Relaxed structures from a DFT study of a free-standing (011) film of 8 cation layers cut from polar orthorhombic (Pca21) ZrO2; polar axis c, with 3 HF taken up on each face per 38 Å² cell

They can include metastable forms, forms that only their symmetry keeps from distorting, and reference structures, such as a clean host or a free molecule. Many lattices were held, and may come from another functional. Learned potentials proposed many of the starting structures, and made any amorphous part.

A film (6 F, 6 H, 32 O and 16 Zr atoms), relaxed in r2SCAN+rVV10:
60
Lattice="5.2732 0 0 0 7.1749 0 0 0 30.9" pbc="T T F"
H 4.517 5.453 6.997
F 5.099 3.854 7.136
O 4.283 6.383 7.228
H 3.297 6.462 7.251
F 1.735 6.858 7.431
H 3.441 1.764 7.78
O 4.017 1.697 8.552
Zr 0.302 0.071 8.802
O 1.37 1.863 8.843
Zr 0.151 3.454 9.065
F 3.471 4.482 9.149
O 0.853 5.3 9.32
O 4.037 6.977 10.335
Zr 2.803 1.714 10.483
O 1.386 0.135 10.669
Zr 2.46 5.468 10.734
O 4.541 2.8 10.815
O 1.767 3.435 10.948
O 3.838 5.143 12.242
Zr 5.074 7.104 12.326
O 1.209 5.466 12.445
O 3.293 1.097 12.454
Zr 0.161 3.591 12.56
O 0.718 1.596 12.945
O 4.116 3.363 14.102
O 1.497 3.623 14.222
Zr 2.812 5.264 14.21
Zr 2.498 1.754 14.285
O 4.545 6.551 14.254
O 1.898 6.967 14.723
O 3.792 1.571 15.89
O 1.168 1.819 16.032
Zr 5.116 3.445 16.071
O 3.377 4.743 16.105
Zr 0.129 7.161 16.065
O 0.752 5.189 16.457
O 4.073 6.951 17.655
Zr 2.761 1.662 17.815
O 1.41 0.026 17.855
O 4.508 2.911 17.935
Zr 2.463 5.36 17.896
O 1.83 3.388 18.245
O 3.838 5.161 19.438
Zr 5.109 7.035 19.537
O 3.344 1.092 19.712
O 1.194 5.402 19.667
Zr 0.095 3.558 19.793
O 0.744 1.564 20.083
O 3.904 3.306 21.193
O 1.396 3.575 21.435
Zr 2.769 5.087 21.356
Zr 2.45 1.835 21.478
O 4.55 6.366 21.468
F 1.89 6.963 21.681
H 4.617 6.9 22.271
F 3.709 1.291 22.968
H 0.084 1.79 23.222
O 1.059 1.717 23.304
F 2.929 5.069 23.277
H 1.24 0.984 23.903

A film (6 F, 6 H, 32 O and 16 Zr atoms), relaxed in r2SCAN+rVV10:
60
Lattice="5.2732 0 0 0 7.1749 0 0 0 30.9" pbc="T T F"
H 4.531 5.416 6.999
F 5.125 3.816 7.141
O 4.296 6.345 7.23
H 3.31 6.425 7.251
F 1.746 6.822 7.424
H 3.462 1.731 7.781
O 4.036 1.661 8.554
Zr 0.321 0.034 8.802
O 1.389 1.823 8.844
Zr 0.172 3.415 9.071
F 3.492 4.445 9.153
O 0.874 5.263 9.319
O 4.054 6.939 10.335
Zr 2.821 1.675 10.485
O 1.402 0.097 10.67
Zr 2.478 5.431 10.735
O 4.558 2.76 10.818
O 1.784 3.396 10.947
O 3.856 5.104 12.243
Zr 5.091 7.064 12.326
O 1.228 5.427 12.447
O 3.31 1.056 12.456
Zr 0.179 3.552 12.563
O 0.734 1.556 12.947
O 4.133 3.322 14.103
O 1.514 3.583 14.224
Zr 2.83 5.223 14.212
Zr 2.514 1.714 14.287
O 4.563 6.509 14.254
O 1.915 6.925 14.727
O 3.808 1.53 15.891
O 1.185 1.777 16.034
Zr 5.132 3.401 16.076
O 3.393 4.698 16.108
Zr 0.144 7.119 16.066
O 0.767 5.146 16.462
O 4.086 6.909 17.652
Zr 2.777 1.618 17.818
O 4.528 2.858 17.941
Zr 2.48 5.321 17.897
O 1.422 7.161 17.856
O 1.849 3.346 18.249
O 3.861 5.123 19.434
Zr 5.123 6.989 19.537
O 3.348 1.025 19.716
O 1.221 5.37 19.674
Zr 0.12 3.515 19.796
O 0.757 1.512 20.103
O 3.913 3.257 21.16
O 1.422 3.535 21.424
Zr 2.787 5.049 21.351
Zr 2.475 1.78 21.488
O 4.574 6.302 21.476
F 1.91 6.919 21.745
H 4.694 6.802 22.295
F 3.795 1.286 22.933
H 0.12 1.672 23.207
F 2.948 4.883 23.271
O 1.094 1.716 23.359
H 1.229 2.503 23.901

A film (6 F, 6 H, 32 O and 16 Zr atoms), relaxed in r2SCAN+rVV10:
60
Lattice="5.2732 0 0 0 7.1749 0 0 0 31.2" pbc="T T F"
H 1.218 5.802 6.984
O 1.523 6.667 7.302
F 0.196 3.762 7.44
H 2.503 6.6 7.398
F 4.151 6.643 7.716
H 3.475 1.823 8.109
O 4.011 1.81 8.911
Zr 0.21 0.027 9.105
O 1.373 1.726 9.119
Zr 0.222 3.429 9.375
F 3.593 4.538 9.463
O 0.932 5.321 9.564
O 4.044 6.981 10.643
Zr 2.807 1.686 10.796
O 1.391 0.108 11.021
Zr 2.472 5.463 11.03
O 4.547 2.784 11.146
O 1.757 3.425 11.152
O 3.845 5.135 12.548
Zr 5.104 7.088 12.647
O 1.219 5.417 12.744
O 3.322 1.08 12.774
Zr 0.159 3.568 12.868
O 0.746 1.587 13.254
O 4.13 3.347 14.411
O 1.512 3.602 14.538
Zr 2.827 5.242 14.516
Zr 2.514 1.736 14.598
O 4.568 6.524 14.568
O 1.91 6.946 15.021
O 3.812 1.549 16.2
O 1.187 1.794 16.346
Zr 5.138 3.424 16.381
O 3.399 4.724 16.414
Zr 0.149 7.136 16.379
O 0.776 5.165 16.771
O 4.096 6.927 17.968
Zr 2.784 1.638 18.128
O 1.436 0 18.166
O 4.532 2.889 18.246
Zr 2.489 5.334 18.208
O 1.854 3.364 18.558
O 3.865 5.135 19.751
Zr 5.135 7.008 19.848
O 3.37 1.068 20.024
O 1.22 5.376 19.98
Zr 0.122 3.532 20.105
O 0.771 1.538 20.394
O 3.933 3.278 21.507
O 1.424 3.548 21.747
Zr 2.797 5.06 21.669
Zr 2.478 1.807 21.792
O 4.575 6.343 21.779
F 1.917 6.935 21.996
H 4.646 6.874 22.584
F 3.73 1.266 23.288
H 0.106 1.766 23.535
O 1.082 1.69 23.614
F 2.965 5.042 23.588
H 1.262 0.96 24.216
